Trigonal Ti4Nb5 from first principles

Ti4Nb5 was derived from Ta4Nb5 (P-3m1; itself a constructed crystal) by replacing Ta by Ti.

Structure relaxed by r2SCAN in our DFT code. Relaxed separately: the hybrid HSE06 (our DFT code), PBEsol (our DFT code) and the machine-learned potential PET-MAD-S 1.6.

Computing times, on virtual CPUs of a shared AMD EPYC server
Method | k-points | One run
r2SCAN (our DFT code) | 8×8×4 | 37 s on 1 CPU
r2SCAN (VASP) | 8×8×4 | not given
PBEsol (our DFT code) | 8×8×4 | 20 s on 1 CPU
r2SCAN+SOC (our DFT code) | 8×8×4 | 59 s on 2 CPUs
HSE06 (our DFT code) | 8×8×4 | 60 s on 6 CPUs
PET-MAD-S 1.6 | n/a | under 1 s on 1 CPU
One run is the wall time to compute the 9-atom cell from scratch, at fixed geometry with those k-points, plus any analysis of its bands, orbitals and charges, which differs between methods.

HSE06 tends to make a metal's bands too wide and its moments too large, so a GGA is often nearer to measurement. The density of states is a broadened average over interpolated bands, and can be 20% or more from the value at the Fermi level itself.

The crystal is trigonal (P-3m1). Its primitive cell in extended XYZ format, in Å:
9
Lattice="4.6288 0 0 -2.3144 4.0086 0 0 0 8.4882" pbc="T T T"
Nb 0 0 0
Nb 0 2.672 3.894
Nb 2.314 1.336 4.594
Nb 0 2.672 6.711
Nb 2.314 1.336 1.777
Ti 0 0 2.81
Ti 0 0 5.678
Ti 0 2.672 1.047
Ti 2.314 1.336 7.441

At 0 K, PBEsol finds a vibration that is very soft or unstable. In r2SCAN it is unstable against its elements.

Method | Formation energy (eV/atom) | Volume per atom (Å³) | Density of states at E_F (states/eV per atom) | Highest phonon at Γ (cm⁻¹)
r2SCAN | 0.071 | 17.50 | 1.81 | n/a
HSE06 | 0.114 | 17.40 | 1.21 | n/a
PBEsol | 0.053 | 16.93 | 1.88 | 218
PET-MAD-S 1.6 | 0.073 | 17.63 | n/a | 216

It has no band gap in r2SCAN, and the states at the Fermi level are mainly Ti d and Nb d. It has none in HSE06 either.